Relaxed structures: P4/nmm SnO(001) on P-31m SrSb2O6(10-12)

4 cells of SnO(001) on 1 of SrSb2O6(10-12), with [110] along [1-210]; the film is strained by −1.3% and −1.6% in the plane and +1.1% along its normal. The learned potential PET-MAD placed the film on the substrate, for up to three pairs of terminations. DFT then relaxed up to 6 Å on each side of the interface, with the rest of the substrate held and the rest of the film rigid, and the same atoms of each slab alone.

The interface (88 O, 16 Sb, 40 Sn and 8 Sr atoms), relaxed in r2SCAN+rVV10:
152
Lattice="5.2861 0 0 0 10.603 0 0 0 56" pbc="T T F"
O 2.019 6.416 7
O 3.182 9.715 7.008
Sb 2.913 7.898 7.672
O 1.011 0.944 7.809
Sr 2.601 4.292 8.127
O 4.485 7.19 8.339
O 3.613 1.902 8.372
Sb 2.609 0.16 8.643
O 1.994 8.863 9.115
O 0.602 3.425 9.27
Sb 5.278 1.492 9.41
O 4.269 10.4 9.704
O 3.609 4.824 10.238
O 1.643 0.798 10.309
Sr 5.269 8.167 10.367
O 1.004 5.806 10.773
Sb 5.278 4.102 11.061
O 4.623 2.235 11.175
O 3.295 7.29 11.677
Sb 2.633 5.421 11.864
O 1.636 3.708 12.123
O 0.996 8.791 12.536
Sr 2.643 1.441 12.622
O 4.29 4.694 12.708
O 3.639 9.764 13.105
Sb 2.643 8.06 13.392
O 1.992 6.184 13.579
O 0.651 0.651 13.975
Sb 0 9.378 14.162
O 4.29 7.674 14.449
O 3.639 2.141 14.845
Sr 0 5.394 14.931
O 1.647 8.647 15.017
O 0.996 3.114 15.413
Sb 0 1.41 15.701
O 4.636 10.137 15.887
O 3.294 4.604 16.284
Sb 2.643 2.728 16.47
O 1.647 1.024 16.758
O 0.996 6.094 17.154
Sr 2.643 9.347 17.24
O 4.29 1.997 17.326
O 3.639 7.067 17.722
Sb 2.643 5.363 18.009
O 1.992 3.487 18.196
O 0.651 8.557 18.592
Sb 0 6.681 18.779
O 4.29 4.977 19.066
Sr 0 2.697 19.549
O 3.639 10.047 19.463
O 1.653 5.962 19.634
O 0.99 0.41 20.028
Sb 5.283 9.311 20.302
O 4.634 7.445 20.489
O 3.272 1.892 20.929
Sb 2.627 0.027 21.087
O 1.625 8.928 21.395
O 0.991 3.348 21.785
Sr 2.752 6.665 21.907
O 4.279 9.898 21.908
O 3.649 4.341 22.363
Sb 2.632 2.647 22.671
O 2.002 0.731 22.859
O 0.733 5.829 23.145
Sb 0.014 3.957 23.415
O 4.298 2.235 23.673
O 3.895 7.698 23.938
Sr 5.113 10.513 24.069
O 1.628 3.203 24.281
Sb 5.275 6.719 24.765
O 4.628 4.839 25.073
O 0.85 9.525 26.051
Sn 2.521 5.312 26.793
Sn 5.172 2.568 26.999
Sn 2.594 10.554 26.97
Sn 0.345 8.234 27.47
O 4.165 6.842 27.911
O 1.117 4.018 27.992
O 1.464 1.339 28.112
O 3.745 4.139 28.055
O 1.5 6.721 28.276
O 1.771 9.335 28.522
O 4.179 1.594 28.624
O 4.379 9.395 28.555
Sn 5.234 5.327 29.188
Sn 2.61 2.794 29.337
Sn 2.994 7.944 29.501
Sn 0.193 0.275 29.618
Sn 2.81 0.106 32.072
Sn 0.167 2.757 32.072
Sn 2.81 5.407 32.072
Sn 0.167 8.058 32.072
O 1.488 1.431 33.242
O 4.131 1.43 33.241
O 1.488 4.081 33.241
O 4.131 4.082 33.242
O 1.488 6.733 33.242
O 4.131 6.732 33.241
O 1.488 9.383 33.241
O 4.131 9.383 33.242
Sn 0.167 0.106 34.411
Sn 2.811 2.757 34.411
Sn 0.167 5.408 34.411
Sn 2.811 8.059 34.411
Sn 2.81 0.106 36.896
Sn 0.167 2.757 36.896
Sn 2.81 5.407 36.896
Sn 0.167 8.058 36.896
O 1.488 1.431 38.066
O 4.131 1.43 38.065
O 1.488 4.081 38.065
O 4.131 4.082 38.066
O 1.488 6.733 38.066
O 4.131 6.732 38.065
O 1.488 9.383 38.065
O 4.131 9.383 38.066
Sn 0.167 0.106 39.234
Sn 2.811 2.757 39.234
Sn 0.167 5.408 39.234
Sn 2.811 8.059 39.234
Sn 2.81 0.106 41.72
Sn 0.167 2.757 41.72
Sn 2.81 5.407 41.72
Sn 0.167 8.058 41.72
O 1.488 1.431 42.889
O 4.131 1.43 42.889
O 1.488 4.081 42.889
O 4.131 4.082 42.889
O 1.488 6.733 42.889
O 4.131 6.732 42.889
O 1.488 9.383 42.889
O 4.131 9.383 42.889
Sn 0.167 0.106 44.058
Sn 2.811 2.757 44.058
Sn 0.167 5.408 44.058
Sn 2.811 8.059 44.058
Sn 2.811 0.114 46.643
Sn 0.168 2.765 46.643
Sn 2.811 5.416 46.643
Sn 0.168 8.066 46.643
O 1.489 1.44 47.812
O 4.131 1.44 47.809
O 1.488 4.09 47.809
O 4.132 4.09 47.812
O 1.489 6.741 47.812
O 4.131 6.741 47.809
O 1.488 9.392 47.809
O 4.132 9.392 47.812
Sn 0.169 0.115 48.992
Sn 2.812 2.765 48.992
Sn 0.169 5.416 48.992
Sn 2.812 8.067 48.992

The strained slab of P4/nmm SnO(001) alone (40 O and 40 Sn atoms), relaxed in r2SCAN+rVV10:
80
Lattice="5.2861 0 0 0 10.603 0 0 0 35.84" pbc="T T F"
Sn 2.773 0.073 7.035
Sn 0.13 2.724 7.035
Sn 2.773 5.375 7.035
Sn 0.13 8.026 7.034
O 1.452 1.399 8.209
O 4.094 1.399 8.21
O 1.452 4.049 8.209
O 4.093 4.05 8.209
O 1.451 6.701 8.21
O 4.094 6.7 8.209
O 1.452 9.35 8.209
O 4.095 9.351 8.21
Sn 0.131 0.073 9.379
Sn 2.773 2.724 9.38
Sn 0.13 5.375 9.379
Sn 2.773 8.025 9.38
Sn 2.773 0.07 11.928
Sn 0.13 2.72 11.928
Sn 2.773 5.371 11.928
Sn 0.13 8.022 11.928
O 1.452 1.395 13.098
O 4.094 1.394 13.097
O 1.451 4.045 13.097
O 4.095 4.046 13.098
O 1.452 6.697 13.098
O 4.094 6.696 13.097
O 1.451 9.346 13.097
O 4.095 9.347 13.098
Sn 0.131 0.07 14.266
Sn 2.774 2.721 14.266
Sn 0.131 5.372 14.266
Sn 2.774 8.022 14.266
Sn 2.773 0.07 16.752
Sn 0.13 2.72 16.752
Sn 2.773 5.371 16.752
Sn 0.13 8.022 16.752
O 1.452 1.395 17.922
O 4.094 1.394 17.921
O 1.451 4.045 17.921
O 4.095 4.046 17.922
O 1.452 6.697 17.922
O 4.094 6.696 17.921
O 1.451 9.346 17.921
O 4.095 9.347 17.922
Sn 0.131 0.07 19.09
Sn 2.774 2.721 19.09
Sn 0.131 5.372 19.09
Sn 2.774 8.022 19.09
Sn 2.773 0.07 21.576
Sn 0.13 2.72 21.576
Sn 2.773 5.371 21.576
Sn 0.13 8.022 21.576
O 1.452 1.395 22.745
O 4.094 1.394 22.744
O 1.451 4.045 22.744
O 4.095 4.046 22.745
O 1.452 6.697 22.745
O 4.094 6.696 22.744
O 1.451 9.346 22.744
O 4.095 9.347 22.745
Sn 0.131 0.07 23.914
Sn 2.774 2.721 23.914
Sn 0.131 5.372 23.914
Sn 2.774 8.022 23.914
Sn 2.775 0.078 26.499
Sn 0.132 2.729 26.499
Sn 2.775 5.38 26.499
Sn 0.132 8.03 26.499
O 1.452 1.403 27.668
O 4.095 1.404 27.665
O 1.452 4.054 27.665
O 4.095 4.054 27.668
O 1.452 6.705 27.668
O 4.095 6.705 27.665
O 1.452 9.356 27.665
O 4.095 9.356 27.668
Sn 0.132 0.079 28.848
Sn 2.775 2.729 28.848
Sn 0.132 5.38 28.848
Sn 2.775 8.031 28.848
